Relaxed surfaces of InPMgTe (Pmn21)

Miller indices refer to the conventional cell with roughly a = 4.3 Å, b = 7.6 Å, c = 7.0 Å. A slab's termination, or an adsorbate's site, needn't be the most stable one. Unless it was free, the lattice is the bulk crystal's, which may come from another functional.

A (100) slab (6 In, 6 Mg, 6 P and 6 Te atoms), relaxed in r2SCAN+rVV10:
24
Lattice="7.0362 0 0 0 7.7166 0 0 0 25.0086" pbc="T T F"
Te 0.862 4.463 6.705
P 4.443 7.143 7.126
Mg 3.457 4.917 7.46
In 6.764 6.759 7.82
Mg 0.248 3.03 9.032
Te 4.485 3.076 9.248
In 3.55 0.327 9.295
P 0.993 0.613 9.337
Te 0.989 4.594 11.287
Mg 3.793 4.612 11.482
P 4.508 7.04 11.453
In 0.013 7.321 11.486
In 3.531 0.395 13.523
Mg 0.275 3.105 13.526
P 0.99 0.677 13.555
Te 4.507 3.123 13.722
P 4.511 7.104 15.672
In 0.032 7.389 15.713
Te 0.967 4.641 15.76
Mg 3.766 4.686 15.976
In 3.246 0.957 17.188
Mg 6.975 2.799 17.549
P 0.925 0.573 17.882
Te 4.38 3.254 18.304

A (130) slab (10 In, 10 Mg, 10 P and 10 Te atoms), relaxed in r2SCAN+rVV10:
40
Lattice="7.0362 0 0 0 14.9481 0 0 0 23.5978" pbc="T T F"
Te 4.349 3.275 6.959
Te 0.876 6.329 7.247
P 0.913 12.965 7.229
P 4.535 10.325 7.446
Mg 6.874 3.865 7.663
In 3.215 12.387 7.819
Mg 3.464 5.667 7.861
In 6.87 10.926 8.155
Mg 0.309 14.364 9.219
Te 4.541 14.48 9.246
Te 0.972 2.161 9.5
Mg 3.794 2.245 9.482
In 3.564 9.277 9.554
P 4.514 6.931 9.739
P 1.023 9.458 9.842
In 0.044 7.11 9.865
P 4.481 3.31 11.708
In 3.514 5.68 11.712
Te 1.044 13.388 11.744
Mg 3.85 13.386 11.703
In 7.032 3.457 11.885
P 0.962 5.827 11.889
Mg 0.332 10.699 11.895
Te 4.562 10.697 11.854
In 3.562 2.027 13.733
P 4.541 14.627 13.756
P 0.996 2.206 13.859
In 0.046 14.808 14.044
Mg 0.276 6.892 14.116
Te 4.49 6.976 14.098
Te 1.023 9.605 14.352
Mg 3.827 9.721 14.378
In 3.352 13.159 15.443
Mg 6.982 3.47 15.737
In 6.733 11.699 15.779
Mg 3.356 5.272 15.935
P 1.017 13.76 16.152
Te 4.394 2.808 16.351
P 4.431 11.121 16.369
Te 0.831 5.862 16.639

A (010) slab (4 In, 4 Mg, 4 P and 4 Te atoms), relaxed in r2SCAN+rVV10 with the first 8 atoms held:
16
Lattice="4.2674 0 0 0 7.0362 0 0 0 27.367" pbc="T T F"
P 0 4.419 11.167
In 0 6.957 11.441
In 2.134 3.439 12.206
P 2.134 0.901 12.48
Mg 2.134 0.204 14.897
Te 2.134 4.463 14.887
Te 0 0.945 16.478
Mg 0 3.722 16.468
Te 2.134 4.245 6.97
Mg 2.134 6.75 7.758
Mg 0 3.856 8.67
Te 0 1.011 8.785
P 0 4.396 18.926
In 0 6.984 19.225
In 2.134 3.11 19.504
P 2.134 0.791 20.365

A (110) slab (6 In, 6 Mg, 6 P and 6 Te atoms), relaxed in r2SCAN+rVV10:
24
Lattice="7.0362 0 0 0 8.818 0 0 0 23.3057" pbc="T T F"
Te 0.781 8.31 6.933
P 0.876 3.696 7.191
Mg 3.35 8.356 7.72
In 3.148 3.5 7.977
Mg 0.333 5.89 8.266
Te 4.538 5.942 8.375
In 0.086 1.731 8.577
P 4.529 1.528 8.657
In 3.555 1.38 11.036
P 1.007 1.609 10.994
Te 1.027 6.113 10.989
Mg 3.828 6.147 11.11
Mg 0.31 3.704 12.196
Te 4.545 3.737 12.316
P 4.525 8.241 12.312
In 0.037 8.471 12.27
P 1.01 8.322 14.648
In 3.605 8.12 14.728
Te 1.02 3.908 14.931
Mg 3.851 3.961 15.04
In 6.666 6.351 15.329
Mg 6.868 1.495 15.586
P 4.395 6.155 16.115
Te 4.299 1.54 16.372

A (120) slab (8 In, 8 Mg, 8 P and 8 Te atoms), relaxed in r2SCAN+rVV10 with the first 13 atoms held:
32
Lattice="7.0362 0 0 0 11.5061 0 0 0 24.9214" pbc="T T F"
P 0.901 5.189 10.235
P 4.419 2.725 10.692
In 6.957 2.909 10.895
Mg 3.722 9.445 11.762
Te 0.945 9.452 11.769
Mg 0.204 6.809 12.027
Te 4.463 6.802 12.02
In 3.439 1.839 12.894
P 0.901 2.023 13.097
P 4.419 11.066 13.554
In 6.957 11.249 13.757
Te 0.945 6.287 14.631
Mg 3.722 6.28 14.624
P 0.782 8.418 7.371
P 4.388 5.75 7.796
In 3.074 7.844 7.983
In 6.71 6.466 8.421
Te 0.707 1.379 8.583
Te 4.45 10.103 9.101
Mg 0.262 10.178 9.11
Mg 3.313 1.094 9.186
In 3.44 4.974 10.029
Mg 0.231 3.577 15.022
Te 4.434 3.58 14.954
In 3.505 10.117 15.79
In 6.576 8.345 15.923
P 0.925 10.424 15.955
P 4.291 7.822 16.495
Mg 3.268 2.365 17.128
Mg 6.838 0.612 17.425
Te 0.754 3.127 17.71
Te 4.267 0.077 18.143
